Relaxed surfaces of Pt11Ni13 (P-3m1)

Miller indices refer to the conventional cell with roughly a = 5.3 Å, c = 12.8 Å. A slab's termination, or an adsorbate's site, needn't be the most stable one. Unless it was free, the lattice is the bulk crystal's, which may come from another functional.

A (0001) slab (13 Ni and 11 Pt atoms, net moment 14.7 μB), relaxed in r2SCAN with the first 8 atoms held:
24
Lattice="5.3411 0 0 -2.6706 4.6255 0 0 0 24.8698" pbc="T T F"
Pt 0 0 11.363
Pt 2.671 0 11.363
Pt -1.335 2.313 11.363
Pt 1.335 2.313 11.363
Ni 1.377 0.795 13.509
Ni 3.965 0.795 13.509
Ni 2.671 3.036 13.509
Ni 0 3.084 13.489
Pt 1.335 0.771 7.193
Pt 4.006 0.771 7.193
Ni 0 3.084 7.217
Pt 2.671 3.084 7.193
Ni 2.671 1.542 9.237
Ni 0 1.585 9.223
Ni -1.298 3.833 9.223
Ni 1.298 3.833 9.223
Pt 0 1.544 15.551
Ni 2.671 1.542 15.593
Pt -1.333 3.853 15.551
Pt 1.333 3.853 15.551
Ni 2.671 0.031 17.692
Ni 1.362 2.297 17.692
Ni 3.979 2.297 17.692
Pt 0 0 17.811

A (10-11) slab (39 Ni and 33 Pt atoms, net moment 44.4 μB), relaxed in r2SCAN with the first 24 atoms held:
72
Lattice="5.3411 0 0 2.6706 13.6046 0 0 0 25.1769" pbc="T T F"
Ni 1.377 0.582 11.51
Ni 3.965 0.582 11.51
Pt 2.671 2.871 11.492
Pt 5.341 2.871 11.492
Ni 1.377 5.159 11.475
Ni 3.965 5.159 11.475
Pt 5.341 7.349 11.46
Ni 2.671 7.394 11.488
Ni 4.006 9.673 11.492
Ni 6.676 9.673 11.492
Pt 2.671 11.997 11.525
Ni 5.341 11.952 11.497
Ni 5.341 13.425 13.618
Pt 1.335 2.084 13.667
Pt 4.006 2.084 13.667
Ni 2.671 4.346 13.665
Ni 5.341 4.348 13.717
Pt 1.345 6.557 13.651
Pt 3.996 6.557 13.651
Ni 2.671 8.887 13.667
Pt 5.341 8.887 13.667
Pt 3.996 11.216 13.684
Pt 6.686 11.216 13.684
Ni 2.671 13.427 13.67
Pt 2.671 4.493 7.1
Pt 5.341 4.516 7.094
Pt 2.671 8.987 7.086
Pt 5.341 13.552 7.139
Ni 1.312 2.154 7.197
Ni 4.029 2.154 7.197
Ni 4.023 6.73 7.161
Ni 6.66 6.73 7.161
Ni 5.341 8.979 7.225
Ni 4.033 11.235 7.229
Ni 6.649 11.235 7.229
Ni 2.671 13.526 7.243
Ni 2.671 1.385 9.306
Ni 5.341 1.392 9.285
Pt 1.335 3.655 9.297
Pt 4.006 3.655 9.297
Ni 5.341 5.895 9.311
Pt 4.009 8.118 9.309
Pt 6.673 8.118 9.309
Pt 2.671 10.45 9.327
Ni 2.671 5.899 9.368
Ni 5.341 10.45 9.372
Pt 4.021 12.793 9.359
Pt 6.661 12.793 9.359
Ni 1.288 3.581 15.811
Ni 4.053 3.581 15.811
Pt 2.671 5.733 15.795
Ni 5.341 5.808 15.824
Ni 4.006 8.102 15.83
Ni 6.677 8.102 15.83
Ni 2.671 10.391 15.818
Pt 2.671 1.295 15.86
Pt 5.341 1.302 15.866
Pt 5.341 10.486 15.863
Ni 3.959 12.649 15.853
Ni 6.723 12.649 15.853
Ni 5.341 7.288 17.89
Ni 2.671 11.817 17.924
Ni 2.671 2.736 17.992
Ni 5.341 2.728 17.994
Pt 1.309 4.942 17.972
Pt 4.032 4.942 17.972
Pt 2.671 7.298 17.971
Pt 3.999 9.589 17.964
Pt 6.683 9.589 17.964
Ni 5.341 11.825 18.003
Pt 1.337 0.426 18.06
Pt 4.004 0.426 18.06

A (10-12) slab (39 Ni and 33 Pt atoms, net moment 44.7 μB), relaxed in r2SCAN with the first 30 atoms held:
72
Lattice="5.3411 0 0 0 15.7883 0 0 0 24.8438" pbc="T T F"
Pt 1.335 1.118 10.237
Pt 4.006 1.118 10.237
Ni 1.335 9.013 10.237
Ni 4.006 9.013 10.237
Ni 0 3.293 10.858
Ni 2.671 3.281 10.908
Pt 0 11.238 10.909
Ni 2.671 11.202 10.869
Pt 1.326 5.422 11.453
Pt 4.016 5.422 11.453
Ni 1.377 13.347 11.498
Ni 3.965 13.347 11.498
Ni 0 7.657 12.111
Pt 2.671 7.657 12.111
Pt 0 15.552 12.111
Pt 2.671 15.552 12.111
Ni 1.377 1.968 12.725
Ni 3.965 1.968 12.725
Pt 1.326 9.893 12.769
Pt 4.016 9.893 12.769
Pt 0 4.077 13.314
Ni 2.671 12.034 13.314
Ni 2.671 4.113 13.354
Ni 0 12.022 13.364
Ni 1.335 6.302 13.985
Ni 4.006 6.302 13.985
Pt 1.335 14.196 13.985
Pt 4.006 14.196 13.985
Ni 2.671 0.583 14.607
Ni 0 8.492 14.617
Ni 2.671 5.884 7.307
Ni 0 14.074 7.346
Pt 2.671 14.154 7.251
Ni 0 5.923 7.398
Ni 1.283 0.346 7.809
Ni 4.058 0.346 7.809
Pt 1.331 8.087 7.754
Pt 4.01 8.087 7.754
Pt 0 2.569 8.351
Pt 2.671 2.552 8.354
Pt 0 10.271 8.383
Ni 2.671 10.27 8.462
Ni 1.313 4.635 8.942
Ni 4.029 4.635 8.942
Pt 1.349 12.546 8.972
Pt 3.992 12.546 8.972
Pt 2.671 6.733 9.587
Ni 0 14.701 9.637
Ni 0 6.806 9.661
Ni 2.671 14.681 9.669
Ni 0 0.589 14.614
Pt 2.671 8.581 14.666
Pt 1.352 2.724 15.171
Pt 3.989 2.724 15.171
Ni 1.306 10.718 15.223
Ni 4.035 10.718 15.223
Ni 2.671 4.954 15.88
Pt 0 12.891 15.936
Pt 0 4.95 15.987
Pt 2.671 12.923 15.962
Pt 1.334 7.149 16.445
Pt 4.007 7.149 16.445
Ni 1.295 15.108 16.434
Ni 4.046 15.108 16.434
Ni 0 1.397 16.984
Ni 0 9.281 16.989
Pt 2.671 1.342 17.092
Ni 2.671 9.253 17.088
Ni 1.362 3.499 17.554
Ni 3.98 3.499 17.554
Pt 1.338 11.295 17.66
Pt 4.004 11.295 17.66

A (10-10) slab (39 Ni and 33 Pt atoms, net moment 44.1 μB), relaxed in r2SCAN with the first 28 atoms held:
72
Lattice="5.3411 0 0 0 12.7941 0 0 0 28.0966" pbc="T T F"
Ni 1.335 0 11.736
Ni 4.006 0 11.736
Pt 1.335 6.397 11.736
Pt 4.006 6.397 11.736
Ni 0 4.251 12.459
Ni 2.671 4.271 12.506
Pt 0 10.597 12.495
Ni 2.671 10.65 12.506
Pt 1.345 2.197 13.272
Pt 3.996 2.197 13.272
Ni 1.377 8.543 13.254
Ni 3.965 8.543 13.254
Pt 0 0 14.048
Ni 2.671 0 14.048
Pt 0 6.397 14.048
Pt 2.671 6.397 14.048
Ni 1.377 4.251 14.843
Ni 3.965 4.251 14.843
Pt 1.345 10.597 14.825
Pt 3.996 10.597 14.825
Ni 2.671 2.144 15.59
Pt 0 2.197 15.601
Ni 0 8.543 15.638
Ni 2.671 8.523 15.59
Ni 1.335 0 16.361
Ni 4.006 0 16.361
Pt 1.335 6.397 16.361
Pt 4.006 6.397 16.361
Pt 1.337 6.299 7.088
Pt 4.004 6.299 7.088
Ni 0 4.279 7.937
Ni 2.671 4.277 7.945
Pt 2.671 10.459 7.876
Ni 0 10.432 7.991
Pt 1.306 2.227 8.675
Pt 4.035 2.227 8.675
Ni 1.305 8.495 8.673
Ni 4.036 8.495 8.673
Pt 2.671 0.005 9.356
Pt 0 6.409 9.414
Pt 2.671 6.413 9.418
Ni 0 0.069 9.52
Ni 1.302 4.238 10.246
Ni 4.039 4.238 10.246
Pt 1.334 10.615 10.2
Pt 4.007 10.615 10.2
Ni 0 2.144 10.989
Pt 2.671 2.148 10.984
Ni 0 8.522 10.979
Ni 2.671 8.548 11.035
Ni 0 4.311 17.113
Ni 2.671 4.283 17.063
Pt 2.671 10.582 17.128
Ni 0 10.653 17.12
Ni 1.293 8.527 17.846
Ni 4.048 8.527 17.846
Pt 1.332 2.252 17.87
Pt 4.01 2.252 17.87
Ni 0 0.017 18.577
Pt 2.671 0.023 18.58
Pt 0 6.412 18.775
Pt 2.671 6.398 18.78
Ni 1.313 4.306 19.375
Ni 4.029 4.306 19.375
Pt 1.306 10.688 19.502
Pt 4.035 10.688 19.502
Ni 0 8.621 19.883
Ni 2.671 8.617 19.899
Ni 0 2.28 20.127
Pt 2.671 2.268 20.226
Ni 1.189 0.212 20.638
Ni 4.152 0.212 20.638
